Relaxed structures from a DFT study of Si2Cl6 adsorbed on Si(100)-(2×1), with one Cl on each dimer atom

They can include metastable forms and reference structures, such as a clean host or a free molecule. Learned potentials proposed many of the starting structures, and made any amorphous part.

A slab (Cl14H16Si58), relaxed in r2SCAN+rVV10 with the first 32 atoms held:
88
Lattice="10.8715 0 0 0 10.8715 0 0 0 32" pbc="T T F"
H 0.805 0.805 5.004
H 6.24 0.804 5
H 1.913 1.913 5.004
H 7.35 1.914 5
H 3.523 3.523 5.004
H 8.958 3.522 5
H 4.63 4.63 5.004
H 10.068 4.632 5
H 0.804 6.24 5
H 6.241 6.241 5.004
H 7.348 7.348 5.004
H 1.914 7.35 5
H 3.522 8.958 5
H 8.959 8.959 5.004
H 4.632 10.068 5
H 10.066 10.066 5.004
Si 0 0 5.927
Si 5.436 0 5.927
Si 2.718 2.718 5.927
Si 8.154 2.718 5.927
Si 0 5.436 5.927
Si 5.436 5.436 5.927
Si 2.718 8.154 5.927
Si 8.154 8.154 5.927
Si 4.077 1.359 7.286
Si 9.513 1.359 7.286
Si 1.359 4.077 7.286
Si 6.795 4.077 7.286
Si 4.077 6.795 7.286
Si 9.513 6.795 7.286
Si 1.359 9.513 7.286
Si 6.795 9.513 7.286
Si 8.132 0.022 8.641
Si 5.457 2.696 8.644
Si 10.85 2.739 8.642
Si 8.175 5.414 8.644
Si 2.696 5.458 8.641
Si 0.022 8.132 8.644
Si 5.414 8.176 8.642
Si 2.74 10.85 8.645
Si 1.357 1.36 9.923
Si 4.074 4.077 9.921
Si 6.793 6.796 9.922
Si 9.512 9.515 9.922
Si 6.795 1.356 10.077
Si 9.514 4.075 10.077
Si 1.362 6.794 10.077
Si 4.078 9.511 10.078
Si 10.87 0.002 11.247
Si 2.715 2.719 11.246
Si 5.431 5.437 11.241
Si 8.152 8.158 11.242
Si 8.156 2.713 11.472
Si 0.004 5.433 11.472
Si 2.721 8.152 11.477
Si 5.437 10.868 11.476
Si 9.578 1.292 12.733
Si 4.01 1.422 12.721
Si 1.424 4.01 12.732
Si 6.726 4.137 12.71
Si 4.144 6.727 12.733
Si 9.451 6.863 12.711
Si 6.861 9.445 12.733
Si 1.294 9.578 12.723
Si 2.216 0.501 13.94
Si 0.504 2.213 13.947
Si 4.935 3.216 13.932
Si 3.225 4.927 13.945
Si 7.657 5.93 13.912
Si 5.947 7.641 13.945
Si 10.372 8.652 13.935
Si 8.661 10.363 13.946
Cl 8.208 5.378 15.818
Cl 0.01 2.706 15.885
Cl 5.446 2.704 15.858
Cl 2.735 5.415 15.887
Cl 0.004 8.139 15.863
Cl 5.472 8.116 15.892
Cl 2.72 10.869 15.871
Cl 8.173 10.852 15.888
Cl 7.964 2.91 18.493
Cl 5.617 5.271 18.544
Cl 10.621 5.547 18.508
Cl 8.29 7.92 18.591
Si 7.287 4.567 19.466
Si 8.966 6.224 19.486
Cl 6.818 4.055 21.378
Cl 9.471 6.646 21.411

A slab (Cl14H16Si58), relaxed in r2SCAN+rVV10 with the first 32 atoms held:
88
Lattice="10.8715 0 0 0 10.8715 0 0 0 32" pbc="T T F"
H 0.805 0.805 5.004
H 6.24 0.804 5
H 1.913 1.913 5.004
H 7.35 1.914 5
H 3.523 3.523 5.004
H 8.958 3.522 5
H 4.63 4.63 5.004
H 10.068 4.632 5
H 0.804 6.24 5
H 6.241 6.241 5.004
H 7.348 7.348 5.004
H 1.914 7.35 5
H 3.522 8.958 5
H 8.959 8.959 5.004
H 4.632 10.068 5
H 10.066 10.066 5.004
Si 0 0 5.927
Si 5.436 0 5.927
Si 2.718 2.718 5.927
Si 8.154 2.718 5.927
Si 0 5.436 5.927
Si 5.436 5.436 5.927
Si 2.718 8.154 5.927
Si 8.154 8.154 5.927
Si 4.077 1.359 7.286
Si 9.513 1.359 7.286
Si 1.359 4.077 7.286
Si 6.795 4.077 7.286
Si 4.077 6.795 7.286
Si 9.513 6.795 7.286
Si 1.359 9.513 7.286
Si 6.795 9.513 7.286
Si 8.133 0.022 8.643
Si 5.458 2.696 8.643
Si 10.85 2.74 8.643
Si 8.176 5.414 8.643
Si 2.696 5.458 8.643
Si 0.022 8.132 8.643
Si 5.415 8.175 8.643
Si 2.74 10.85 8.643
Si 1.359 1.359 9.923
Si 4.077 4.077 9.922
Si 6.795 6.795 9.923
Si 9.513 9.512 9.922
Si 6.795 1.359 10.076
Si 9.513 4.077 10.077
Si 1.359 6.795 10.077
Si 4.077 9.513 10.077
Si 2.718 2.719 11.244
Si 5.436 5.435 11.245
Si 8.155 8.154 11.245
Si 0 10.87 11.245
Si 5.437 0 11.473
Si 8.153 2.718 11.473
Si 0 5.436 11.474
Si 2.718 8.153 11.474
Si 9.577 1.292 12.724
Si 4.013 1.426 12.724
Si 1.425 4.013 12.725
Si 6.729 4.141 12.725
Si 4.143 6.729 12.725
Si 9.448 6.86 12.726
Si 6.861 9.448 12.725
Si 1.293 9.576 12.726
Si 2.215 0.505 13.933
Si 0.503 2.212 13.932
Si 4.932 3.222 13.94
Si 3.222 4.933 13.938
Si 7.65 5.939 13.937
Si 5.941 7.649 13.936
Si 10.367 8.657 13.941
Si 8.657 10.368 13.94
Cl 2.711 0.023 15.873
Cl 0.008 2.693 15.872
Cl 5.426 2.732 15.878
Cl 2.727 5.427 15.874
Cl 8.143 5.449 15.874
Cl 5.448 8.138 15.874
Cl 10.86 8.164 15.878
Cl 8.161 10.861 15.876
Cl 10.803 5.21 18.312
Cl 2.808 8.365 18.312
Cl 3.7 5.433 19.595
Cl 9.98 8.082 19.762
Si 0.289 6.432 19.898
Si 2.528 7.074 19.859
Cl 10.764 5.438 21.626
Cl 3.011 7.991 21.608

A slab (Cl14H16Si58), relaxed in r2SCAN+rVV10 with the first 32 atoms held:
88
Lattice="10.8715 0 0 0 10.8715 0 0 0 32" pbc="T T F"
H 0.805 0.805 5.004
H 6.24 0.804 5
H 1.913 1.913 5.004
H 7.35 1.914 5
H 3.523 3.523 5.004
H 8.958 3.522 5
H 4.63 4.63 5.004
H 10.068 4.632 5
H 0.804 6.24 5
H 6.241 6.241 5.004
H 7.348 7.348 5.004
H 1.914 7.35 5
H 3.522 8.958 5
H 8.959 8.959 5.004
H 4.632 10.068 5
H 10.066 10.066 5.004
Si 0 0 5.927
Si 5.436 0 5.927
Si 2.718 2.718 5.927
Si 8.154 2.718 5.927
Si 0 5.436 5.927
Si 5.436 5.436 5.927
Si 2.718 8.154 5.927
Si 8.154 8.154 5.927
Si 4.077 1.359 7.286
Si 9.513 1.359 7.286
Si 1.359 4.077 7.286
Si 6.795 4.077 7.286
Si 4.077 6.795 7.286
Si 9.513 6.795 7.286
Si 1.359 9.513 7.286
Si 6.795 9.513 7.286
Si 8.132 0.022 8.642
Si 5.457 2.696 8.643
Si 10.85 2.74 8.642
Si 8.176 5.415 8.643
Si 2.696 5.457 8.642
Si 0.022 8.132 8.643
Si 5.415 8.176 8.642
Si 2.74 10.85 8.643
Si 1.359 1.36 9.922
Si 4.076 4.077 9.922
Si 6.795 6.796 9.922
Si 9.511 9.513 9.922
Si 6.795 1.359 10.077
Si 9.514 4.077 10.077
Si 1.359 6.794 10.077
Si 4.077 9.512 10.077
Si 10.87 0.002 11.242
Si 2.717 2.719 11.246
Si 5.435 5.438 11.242
Si 8.153 8.154 11.246
Si 5.436 -0.001 11.474
Si 8.155 2.718 11.473
Si 0.001 5.435 11.476
Si 2.719 8.152 11.473
Si 9.579 1.294 12.726
Si 4.013 1.424 12.724
Si 1.425 4.01 12.729
Si 6.73 4.144 12.72
Si 4.142 6.729 12.726
Si 9.447 6.86 12.726
Si 6.859 9.447 12.728
Si 1.293 9.579 12.719
Si 2.216 0.5 13.933
Si 0.505 2.212 13.943
Si 4.937 3.221 13.935
Si 3.225 4.93 13.94
Si 7.649 5.938 13.936
Si 5.939 7.649 13.94
Si 10.368 8.66 13.934
Si 8.657 10.37 13.939
Cl 0.003 2.702 15.878
Cl 5.453 2.723 15.864
Cl 2.732 5.428 15.876
Cl 8.145 5.439 15.87
Cl 5.446 8.137 15.879
Cl 0.001 8.175 15.871
Cl 2.721 10.849 15.861
Cl 8.167 10.863 15.877
Cl 10.794 5.636 18.286
Cl 2.86 2.438 18.416
Cl 3.675 5.45 19.56
Cl 9.998 2.74 19.696
Si 2.529 3.801 19.885
Si 0.278 4.409 19.869
Cl 10.696 5.385 21.594
Cl 2.996 2.987 21.689

A slab (Cl14H16Si58), relaxed in r2SCAN+rVV10 with the first 32 atoms held:
88
Lattice="10.8715 0 0 0 10.8715 0 0 0 32" pbc="T T F"
H 0.805 0.805 5.004
H 6.24 0.804 5
H 1.913 1.913 5.004
H 7.35 1.914 5
H 3.523 3.523 5.004
H 8.958 3.522 5
H 4.63 4.63 5.004
H 10.068 4.632 5
H 0.804 6.24 5
H 6.241 6.241 5.004
H 7.348 7.348 5.004
H 1.914 7.35 5
H 3.522 8.958 5
H 8.959 8.959 5.004
H 4.632 10.068 5
H 10.066 10.066 5.004
Si 0 0 5.927
Si 5.436 0 5.927
Si 2.718 2.718 5.927
Si 8.154 2.718 5.927
Si 0 5.436 5.927
Si 5.436 5.436 5.927
Si 2.718 8.154 5.927
Si 8.154 8.154 5.927
Si 4.077 1.359 7.286
Si 9.513 1.359 7.286
Si 1.359 4.077 7.286
Si 6.795 4.077 7.286
Si 4.077 6.795 7.286
Si 9.513 6.795 7.286
Si 1.359 9.513 7.286
Si 6.795 9.513 7.286
Si 8.132 0.022 8.641
Si 5.458 2.696 8.643
Si 10.851 2.739 8.643
Si 8.175 5.414 8.643
Si 2.696 5.458 8.641
Si 0.022 8.132 8.643
Si 5.414 8.176 8.642
Si 2.74 10.85 8.643
Si 1.359 1.36 9.924
Si 4.075 4.077 9.921
Si 6.794 6.795 9.921
Si 9.513 9.515 9.921
Si 6.795 1.357 10.077
Si 9.513 4.076 10.076
Si 1.361 6.795 10.076
Si 4.077 9.513 10.078
Si 0 0.001 11.245
Si 2.718 2.719 11.247
Si 5.433 5.437 11.242
Si 8.153 8.157 11.24
Si 5.436 0 11.476
Si 8.154 2.716 11.472
Si 0.003 5.435 11.471
Si 2.719 8.154 11.475
Si 9.578 1.295 12.727
Si 4.012 1.425 12.727
Si 1.424 4.011 12.728
Si 6.727 4.14 12.716
Si 4.143 6.729 12.728
Si 9.45 6.863 12.714
Si 6.859 9.445 12.726
Si 1.294 9.579 12.724
Si 2.215 0.503 13.939
Si 0.504 2.214 13.942
Si 4.933 3.224 13.939
Si 3.221 4.933 13.941
Si 7.657 5.934 13.919
Si 5.946 7.643 13.94
Si 10.368 8.656 13.934
Si 8.658 10.366 13.935
Cl 8.184 5.422 15.84
Cl 2.716 0.003 15.872
Cl 0.009 2.709 15.878
Cl 5.438 2.742 15.875
Cl 2.724 5.424 15.878
Cl 5.465 8.119 15.885
Cl 10.859 8.161 15.871
Cl 8.159 10.854 15.873
Cl 8.089 2.507 18.394
Cl 10.729 5.581 18.397
Cl 6.505 5.366 19.028
Si 7.824 4 19.753
Si 9.891 4.993 20.157
Cl 0.23 3.627 21.054
Cl 9.647 6.605 21.372
Cl 7.111 3.226 21.493
